Relaxed structures from a DFT study of these cases:
- W in place of one Nb atom in the top plane of the Nb(110) surface
- W in place of one Nb atom 2.2 Å below the Nb(110) surface
- W in place of one Nb atom 4.6 Å below the Nb(110) surface

They can include metastable forms, forms that only their symmetry keeps from distorting, and reference structures, such as a clean host or a free molecule. Many lattices were held, and may come from another functional. Learned potentials proposed many of the starting structures, and made any amorphous part.

A slab (47 Nb and 1 W atoms), relaxed in rev-vdW-DF2 with the first 16 atoms held:
48
Lattice="8.0564 0 0 -2.6855 7.5957 0 0 0 25.1" pbc="T T F"
Nb 4.028 0 5.5
Nb 6.714 0.949 5.5
Nb 1.343 1.899 5.5
Nb 4.028 2.848 5.5
Nb -1.343 3.798 5.5
Nb 1.343 4.747 5.5
Nb 4.028 5.697 5.5
Nb -1.343 6.646 5.5
Nb 0 0 7.826
Nb 2.686 0.949 7.826
Nb 5.371 1.899 7.826
Nb 0 2.848 7.826
Nb 2.686 3.798 7.826
Nb 5.371 4.747 7.826
Nb 0 5.697 7.826
Nb 2.686 6.646 7.826
Nb 6.713 0.949 10.15
Nb 1.344 1.899 10.15
Nb 4.029 2.847 10.15
Nb -1.342 3.796 10.156
Nb 1.343 4.746 10.15
Nb 4.028 5.694 10.15
Nb -1.341 6.644 10.15
Nb 1.343 7.594 10.156
Nb 2.69 0.945 12.471
Nb 5.372 1.895 12.475
Nb 0.003 2.845 12.471
Nb 2.688 3.792 12.478
Nb 5.373 4.74 12.471
Nb 0.004 5.69 12.474
Nb 2.686 6.64 12.471
Nb -2.683 7.59 12.458
Nb 6.725 0.938 14.796
Nb 1.355 1.899 14.8
Nb 4.039 2.836 14.811
Nb -1.337 3.789 14.82
Nb 1.344 4.743 14.811
Nb 4.027 5.679 14.8
Nb -1.342 6.641 14.796
Nb 1.349 7.587 14.82
W -2.678 7.584 16.912
Nb 5.397 1.875 17.047
Nb 2.694 3.786 17.034
Nb -0.01 5.699 17.046
Nb 2.65 0.924 17.062
Nb 0.009 2.791 17.062
Nb 5.376 4.779 17.062
Nb 2.736 6.648 17.062

A slab (47 Nb and 1 W atoms), relaxed in rev-vdW-DF2 with the first 16 atoms held:
48
Lattice="8.0564 0 0 -2.6855 7.5957 0 0 0 25.1" pbc="T T F"
Nb 4.028 0 5.5
Nb 6.714 0.949 5.5
Nb 1.343 1.899 5.5
Nb 4.028 2.848 5.5
Nb -1.343 3.798 5.5
Nb 1.343 4.747 5.5
Nb 4.028 5.697 5.5
Nb -1.343 6.646 5.5
Nb 0 0 7.826
Nb 2.686 0.949 7.826
Nb 5.371 1.899 7.826
Nb 0 2.848 7.826
Nb 2.686 3.798 7.826
Nb 5.371 4.747 7.826
Nb 0 5.697 7.826
Nb 2.686 6.646 7.826
Nb 1.343 1.898 10.145
Nb 6.714 0.947 10.153
Nb 4.029 2.848 10.153
Nb -1.343 3.797 10.152
Nb 1.344 4.747 10.153
Nb 4.029 5.695 10.152
Nb -1.343 6.644 10.153
Nb 1.344 7.594 10.152
Nb 2.69 0.943 12.465
Nb 5.373 1.894 12.466
Nb 0 2.845 12.465
Nb 2.688 3.794 12.471
Nb 5.36 4.752 12.492
Nb 0.002 5.692 12.466
Nb 2.7 6.632 12.493
Nb -2.684 7.591 12.471
Nb 6.717 0.922 14.791
Nb 1.348 1.891 14.792
Nb 4.036 2.861 14.791
Nb -1.341 3.793 14.789
Nb 1.366 4.749 14.791
W 4.033 5.689 14.793
Nb -1.355 6.63 14.791
Nb 1.352 7.586 14.789
Nb 2.7 0.935 17.015
Nb 5.378 1.89 17.026
Nb 0 2.845 17.015
Nb 2.697 3.795 17.035
Nb 5.35 4.758 17.012
Nb 0.007 5.687 17.026
Nb 2.721 6.617 17.012
Nb 5.373 7.579 17.035

A slab (47 Nb and 1 W atoms), relaxed in rev-vdW-DF2 with the first 16 atoms held:
48
Lattice="8.0564 0 0 -2.6855 7.5957 0 0 0 25.1" pbc="T T F"
Nb 4.028 0 5.5
Nb 6.714 0.949 5.5
Nb 1.343 1.899 5.5
Nb 4.028 2.848 5.5
Nb -1.343 3.798 5.5
Nb 1.343 4.747 5.5
Nb 4.028 5.697 5.5
Nb -1.343 6.646 5.5
Nb 0 0 7.826
Nb 2.686 0.949 7.826
Nb 5.371 1.899 7.826
Nb 0 2.848 7.826
Nb 2.686 3.798 7.826
Nb 5.371 4.747 7.826
Nb 0 5.697 7.826
Nb 2.686 6.646 7.826
Nb 1.343 1.897 10.146
Nb -1.342 3.797 10.15
Nb 1.345 4.744 10.148
Nb 4.028 5.695 10.146
Nb -1.345 6.646 10.148
Nb 1.343 7.594 10.15
Nb 6.699 0.959 10.171
Nb 4.044 2.836 10.171
Nb 2.712 0.959 12.454
W 5.372 1.894 12.45
Nb -0.024 2.83 12.454
Nb 2.687 3.794 12.453
Nb 5.367 4.715 12.454
Nb 0.001 5.692 12.457
Nb 2.692 6.67 12.454
Nb -2.684 7.591 12.453
Nb 6.703 0.952 14.754
Nb 1.346 1.892 14.776
Nb 4.046 2.831 14.754
Nb -1.34 3.79 14.776
Nb 1.349 4.738 14.774
Nb 4.032 5.69 14.776
Nb -1.342 6.641 14.773
Nb 1.347 7.589 14.776
Nb 2.695 0.945 17.017
Nb 5.375 1.888 17.022
Nb 0 2.833 17.017
Nb 2.686 3.79 17.012
Nb 5.372 4.731 17.017
Nb 0.004 5.686 17.022
Nb 2.694 6.643 17.017
Nb -2.677 7.583 17.012
